Relaxed structures: I41/amd BaCu2O2(001) on P-4m2 AlGaAs2(001) [zincblende (100)]

1 cell of BaCu2O2(001) on 2 of AlGaAs2(001), with [010] along [110]; the film is strained by −0.7% and −0.7% in the plane and +0.8% along its normal. The learned potential PET-MAD placed the film on the substrate, for up to three pairs of terminations. DFT then relaxed up to 6 Å on each side of the interface, with the rest of the substrate held and the rest of the film rigid, and the same atoms of each slab alone.

The interface (8 Al, 16 As, 8 Ba, 16 Cu, 8 Ga and 16 O atoms), relaxed in r2SCAN+rVV10:
72
Lattice="3.9959 3.9959 0 -3.9959 3.9959 0 0 0 56" pbc="T T F"
Ga 0 0 7.567
As -0.003 2.283 7.615
As 0 5.709 7.619
Al -1.999 5.991 9.11
Al 1.997 5.99 9.112
As -2.003 3.994 10.548
As 2.004 3.992 10.548
Ga 0 0 11.961
Ga 0 3.996 11.961
As 0 1.998 13.382
As 0 5.994 13.382
Al -1.998 1.998 14.797
Al 1.998 1.998 14.797
As -1.998 3.996 16.212
As 1.998 3.996 16.212
Ga 0 0 17.633
Ga 0 3.996 17.633
As 0 1.998 19.054
As 0 5.994 19.054
Al -1.998 1.998 20.469
Al 1.998 1.998 20.469
As -1.998 3.996 21.884
As 1.998 3.996 21.884
Ga 0 0.001 23.301
Ga 0.001 3.997 23.3
As -0.012 1.999 24.715
As 0.018 5.995 24.715
Al -1.994 5.995 26.09
Al -1.995 1.999 26.156
As -2.105 4.034 27.555
As 2.118 3.96 27.554
Ga 0.007 3.997 28.658
Cu 0.007 0.01 28.886
O 0.012 4.007 30.446
Ba -1.981 6.001 30.595
O -3.986 4.001 30.821
Cu -0.963 0.993 31.994
Cu -2.99 3.038 31.997
O -1.965 2.025 33.086
Ba 0.031 4.014 33.093
O -1.967 6.013 33.196
Cu -2.973 5.005 34.354
Cu -0.959 7.021 34.353
O -3.964 4.014 35.537
Ba -1.966 2.018 35.634
O 0.032 4.015 35.733
Cu 1.032 3.017 36.899
Cu -0.966 5.015 36.898
O -1.966 6.014 38.063
Ba -3.965 4.016 38.162
O -1.969 2.019 38.259
Cu -0.969 3.017 39.425
Cu 1.03 5.014 39.425
O 0.032 4.014 40.592
Ba -1.967 6.014 40.689
O -3.964 4.015 40.788
Cu -0.966 1.019 41.953
Cu -2.965 3.017 41.954
O -1.966 2.018 43.118
Ba 0.031 4.016 43.217
O -1.969 6.015 43.314
Cu -2.953 5.029 44.527
Cu -0.987 6.997 44.539
O -3.961 4.018 45.698
O 0.098 4.087 45.722
Ba -1.965 2.026 45.774
Cu 1.106 3.002 46.799
Cu -0.99 5.096 46.796
O -1.943 6.043 48.01
O -1.955 2.027 48.388
Cu -0.682 3.306 48.364
Ba -0.027 7.956 48.44

The strained slab of I41/amd BaCu2O2(001) alone (8 Ba, 16 Cu and 16 O atoms), relaxed in r2SCAN+rVV10:
40
Lattice="3.9959 3.9959 0 -3.9959 3.9959 0 0 0 32" pbc="T T F"
O -0.041 4.145 7.017
Ba -1.99 5.934 7.008
Cu 1.359 5.252 7.056
O -3.929 4.042 7.418
Cu -0.879 0.999 8.622
Cu -2.966 3.075 8.611
O -1.894 2.066 9.699
Ba 0.04 4.014 9.666
O -1.956 6.018 9.739
Cu -2.97 5.007 10.907
Cu -0.949 7.027 10.91
O -3.958 4.02 12.115
Ba -1.96 2.024 12.213
O 0.038 4.021 12.311
Cu 1.038 3.023 13.477
Cu -0.96 5.021 13.476
O -1.959 6.019 14.642
Ba -3.959 4.022 14.741
O -1.963 2.025 14.838
Cu -0.963 3.023 16.003
Cu 1.036 5.019 16.004
O 0.038 4.02 17.17
Ba -1.961 6.019 17.268
O -3.958 4.021 17.366
Cu -0.96 1.025 18.531
Cu -2.958 3.023 18.532
O -1.96 2.024 19.697
Ba 0.037 4.022 19.796
O -1.963 6.021 19.892
Cu -2.947 5.035 21.105
Cu -0.981 7.003 21.118
O -3.955 4.024 22.277
O 0.104 4.093 22.3
Ba -1.959 2.031 22.353
Cu 1.112 3.008 23.377
Cu -0.984 5.101 23.374
O -1.937 6.049 24.588
Cu -0.676 3.312 24.942
O -1.949 2.032 24.967
Ba -0.021 7.961 25.018
